Relaxed structures: P3121 GeO2(01-11) on P3121 AlAsO4(10-12)

2 cells of GeO2(01-11) on 1 of AlAsO4(10-12), with [2-1-10] along [1-210]; the film is strained by +0.6% and −0.3% in the plane and +0.4% along its normal. The learned potential PET-MAD placed the film on the substrate, for up to three pairs of terminations. DFT then relaxed up to 6 Å on each side of the interface, with the rest of the substrate held and the rest of the film rigid, and the same atoms of each slab alone.

The interface (18 Al, 18 As, 36 Ge and 144 O atoms), relaxed in r2SCAN+rVV10:
216
Lattice="4.9585 0 0 0 14.1191 0 0 0 56" pbc="T T F"
O 1.952 10.131 6.831
O 4.357 2.994 6.941
As 3.777 3.529 8.349
Al 1.204 10.624 8.286
O 1.302 12.415 8.389
O 2.121 3.3 8.62
O 4.474 10.21 8.579
O 4.05 5.206 8.673
As 0.341 13.622 9.07
O 1.412 0.66 9.721
O 4.495 2.81 9.739
O 2.016 9.915 9.721
Al 1.228 2.438 9.814
As 3.634 9.521 9.838
O 3.898 7.851 9.87
Al 3.548 6.181 9.954
O 4.324 12.903 10.27
O 1.872 5.862 10.392
O 4.163 10.066 11.344
O 1.779 2.931 11.419
O 4.462 5.811 11.753
As 1.164 6.375 11.806
Al 3.608 13.386 11.797
O 3.748 1.005 11.889
O 1.234 8.024 11.907
O 1.964 12.819 11.981
As 2.744 2.165 12.544
Al 0.2 9.298 12.54
O 1.958 5.67 13.1
O 3.716 3.352 13.246
O 1.241 10.488 13.246
O 4.48 12.693 13.152
Al 3.6 5.103 13.27
As 1.114 12.169 13.279
O 1.759 1.397 13.666
O 4.201 8.425 13.724
O 4.238 5.591 14.818
O 1.722 12.683 14.76
Al 1.12 1.886 15.214
O 1.236 3.636 15.238
As 3.593 8.939 15.205
O 3.72 10.62 15.238
O 2.001 8.415 15.332
O 4.437 1.319 15.384
As 0.252 4.8 15.946
Al 2.718 11.86 15.946
O 4.437 8.282 16.508
O 2.001 1.185 16.56
As 3.593 0.662 16.688
O 1.236 5.964 16.655
Al 1.12 7.715 16.678
O 3.72 13.1 16.654
O 4.238 4.009 17.074
O 1.722 11.037 17.133
O 4.201 1.176 18.168
O 1.759 8.204 18.227
Al 3.6 4.498 18.623
O 3.716 6.249 18.646
As 1.114 11.551 18.613
O 1.241 13.232 18.647
O 4.48 11.027 18.741
O 1.958 3.931 18.793
Al 0.239 0.353 19.355
As 2.731 7.412 19.355
O 1.958 10.894 19.917
O 4.48 3.798 19.969
O 1.241 1.593 20.063
As 1.114 3.274 20.096
O 3.716 8.576 20.063
Al 3.6 10.327 20.087
O 1.759 6.621 20.482
O 4.201 13.649 20.541
O 1.722 3.788 21.577
O 4.238 10.816 21.635
As 3.593 0.044 22.022
Al 1.12 7.11 22.031
O 3.72 1.725 22.055
O 1.236 8.861 22.055
O 2.001 13.639 22.149
O 4.442 6.539 22.212
As 0.258 10.028 22.747
Al 2.71 2.963 22.766
O 4.428 13.496 23.321
O 2.017 6.433 23.381
O 3.702 4.215 23.476
As 3.594 5.889 23.508
O 1.237 11.184 23.464
Al 1.116 12.935 23.485
O 1.713 2.123 23.945
O 4.261 9.265 23.903
O 4.213 6.407 24.977
O 1.717 13.387 25.072
As 1.095 2.647 25.413
O 1.224 4.321 25.417
O 4.475 2.101 25.541
Al 3.636 9.726 25.458
O 3.702 11.48 25.532
O 2.01 9.119 25.658
Al 0.2 5.522 26.173
As 2.731 12.669 26.189
O 1.933 2 26.713
O 4.537 9.041 26.807
Al 3.588 1.496 26.936
O 1.227 6.776 26.894
As 1.132 8.438 26.907
O 3.678 13.83 26.906
O 4.175 4.682 27.312
O 1.759 11.819 27.327
O 1.732 8.98 28.416
O 4.178 1.962 28.484
Ge 3.568 5.165 28.827
O 3.742 6.93 28.848
Ge 1.106 12.361 28.883
O 1.278 14.08 28.878
O 1.888 4.72 28.999
O 4.433 11.756 28.954
Ge 0.204 1.147 29.614
Ge 2.734 8.1 29.605
O 1.939 11.592 30.21
O 4.37 4.555 30.268
O 3.742 9.328 30.312
Ge 3.595 11.07 30.332
O 1.253 2.288 30.423
Ge 1.068 4.026 30.372
O 1.68 7.283 30.727
O 4.219 0.192 30.757
O 1.7 4.58 31.908
O 4.206 11.597 31.873
Ge 3.564 0.744 32.268
O 3.74 2.483 32.28
Ge 1.082 7.806 32.276
O 1.275 9.544 32.278
O 1.91 0.209 32.391
O 4.376 7.305 32.396
Ge 2.705 3.674 33.011
Ge 0.238 10.727 33.022
O 4.378 0.047 33.656
O 1.898 7.107 33.656
O 3.754 4.849 33.767
Ge 3.561 6.587 33.766
O 1.275 11.909 33.767
Ge 1.081 13.646 33.766
O 1.707 2.788 34.149
O 4.186 9.847 34.149
O 1.704 0.049 35.307
O 4.183 7.108 35.307
Ge 1.082 3.311 35.689
O 1.274 5.05 35.686
Ge 3.562 10.371 35.689
O 3.753 12.11 35.686
O 4.378 2.794 35.801
O 1.898 9.853 35.801
Ge 0.234 6.231 36.436
Ge 2.713 13.291 36.436
O 1.898 2.611 37.073
O 4.378 9.671 37.073
O 3.754 0.353 37.184
Ge 3.561 2.091 37.184
O 1.275 7.413 37.184
Ge 1.081 9.151 37.184
O 4.186 5.351 37.566
O 1.707 12.411 37.566
O 4.183 2.613 38.725
O 1.704 9.672 38.725
O 1.274 0.554 39.103
Ge 3.562 5.875 39.106
O 3.753 7.614 39.103
Ge 1.082 12.935 39.106
O 1.898 5.357 39.218
O 4.378 12.417 39.218
Ge 0.234 1.735 39.853
Ge 2.713 8.795 39.853
O 4.378 5.175 40.49
O 1.898 12.234 40.49
O 1.275 2.917 40.601
Ge 1.081 4.655 40.601
O 3.754 9.977 40.601
Ge 3.561 11.715 40.601
O 4.186 0.856 40.983
O 1.707 7.915 40.983
O 1.704 5.176 42.142
O 4.183 12.236 42.142
Ge 3.562 1.38 42.523
O 3.753 3.118 42.521
Ge 1.082 8.439 42.523
O 1.274 10.178 42.521
O 1.898 0.862 42.635
O 4.378 7.921 42.635
Ge 2.691 4.281 43.266
Ge 0.211 11.34 43.266
O 3.831 5.458 43.858
O 1.352 12.518 43.858
Ge 1.151 0.09 44.005
O 4.401 0.713 44.034
Ge 3.631 7.149 44.005
O 1.922 7.773 44.034
O 1.725 3.468 44.447
O 4.205 10.527 44.447
O 1.876 0.623 45.489
O 4.355 7.682 45.489
Ge 3.545 0.364 45.901
O 1.735 5.845 45.896
Ge 1.066 7.424 45.901
O 4.214 12.904 45.896
Ge 1.261 4.128 46.031
Ge 3.74 11.187 46.031
O 4.508 3.991 46.209
O 2.029 11.05 46.209
O 4.182 1.379 47.07
O 1.703 8.439 47.07
O 2.083 3.276 47.27
O 4.562 10.335 47.27
Ge 3.812 3.102 47.623
Ge 1.333 10.162 47.623
O 4.39 3.422 49.138
O 1.911 10.481 49.138

The strained slab of P3121 GeO2(01-11) alone (36 Ge and 72 O atoms), relaxed in r2SCAN+rVV10:
108
Lattice="4.9585 0 0 0 14.1191 0 0 0 35.84" pbc="T T F"
O 4.45 4.216 7.155
O 1.971 11.275 7.156
Ge 3.73 4.841 8.477
Ge 1.251 11.901 8.478
O 1.999 4.809 8.886
O 4.098 6.646 8.87
O 4.478 11.868 8.887
O 1.619 13.707 8.87
Ge 0.944 0.622 9.993
Ge 3.423 7.681 9.994
Ge 1.137 3.941 10.079
O 4.394 4.198 10.075
Ge 3.615 11 10.079
O 1.914 11.257 10.076
O 1.592 2.198 10.161
O 4.071 9.257 10.161
O 4.287 0.297 10.547
O 1.807 7.357 10.547
O 1.681 4.52 11.676
O 4.16 11.58 11.677
O 1.9 0.214 12.068
Ge 3.596 0.795 12.06
O 4.379 7.274 12.068
Ge 1.117 7.854 12.06
O 3.825 2.488 12.213
O 1.346 9.548 12.213
Ge 2.7 3.685 12.779
Ge 0.221 10.745 12.78
O 4.378 0.048 13.429
O 1.899 7.107 13.429
O 3.755 4.85 13.54
Ge 3.561 6.588 13.54
O 1.276 11.909 13.54
Ge 1.082 13.647 13.54
O 1.708 2.788 13.923
O 4.187 9.848 13.923
O 1.704 0.049 15.081
O 4.184 7.109 15.081
Ge 1.083 3.312 15.462
O 1.275 5.051 15.46
Ge 3.562 10.371 15.462
O 3.754 12.11 15.46
O 4.378 2.794 15.575
O 1.899 9.854 15.575
Ge 0.235 6.232 16.21
Ge 2.714 13.291 16.21
O 1.899 2.611 16.847
O 4.378 9.671 16.847
O 3.755 0.354 16.957
Ge 3.561 2.092 16.957
O 1.276 7.413 16.957
Ge 1.082 9.152 16.957
O 4.187 5.352 17.34
O 1.708 12.412 17.34
O 4.184 2.613 18.498
O 1.704 9.673 18.498
O 1.275 0.555 18.877
Ge 3.562 5.876 18.879
O 3.754 7.615 18.877
Ge 1.083 12.935 18.879
O 1.899 5.358 18.992
O 4.378 12.418 18.992
Ge 0.235 1.736 19.627
Ge 2.714 8.796 19.627
O 4.378 5.175 20.264
O 1.899 12.235 20.264
O 1.276 2.918 20.375
Ge 1.082 4.656 20.375
O 3.755 9.977 20.375
Ge 3.561 11.715 20.375
O 4.187 0.856 20.757
O 1.708 7.916 20.757
O 1.704 5.177 21.916
O 4.184 12.237 21.916
Ge 3.562 1.38 22.297
O 3.754 3.119 22.294
Ge 1.083 8.44 22.297
O 1.275 10.179 22.294
O 1.899 0.863 22.409
O 4.378 7.922 22.409
Ge 2.691 4.281 23.04
Ge 0.212 11.341 23.04
O 3.832 5.459 23.632
O 1.352 12.518 23.632
Ge 1.152 0.09 23.779
O 4.402 0.714 23.808
Ge 3.631 7.15 23.779
O 1.922 7.773 23.808
O 1.726 3.469 24.221
O 4.205 10.528 24.221
O 1.877 0.623 25.262
O 4.356 7.683 25.262
Ge 3.546 0.365 25.675
O 1.736 5.845 25.67
Ge 1.067 7.424 25.675
O 4.215 12.905 25.67
Ge 1.261 4.128 25.805
Ge 3.741 11.188 25.805
O 4.509 3.991 25.983
O 2.03 11.051 25.983
O 4.183 1.38 26.844
O 1.704 8.44 26.844
O 2.083 3.276 27.043
O 4.563 10.336 27.043
Ge 3.813 3.103 27.397
Ge 1.333 10.162 27.397
O 4.391 3.422 28.912
O 1.911 10.482 28.912
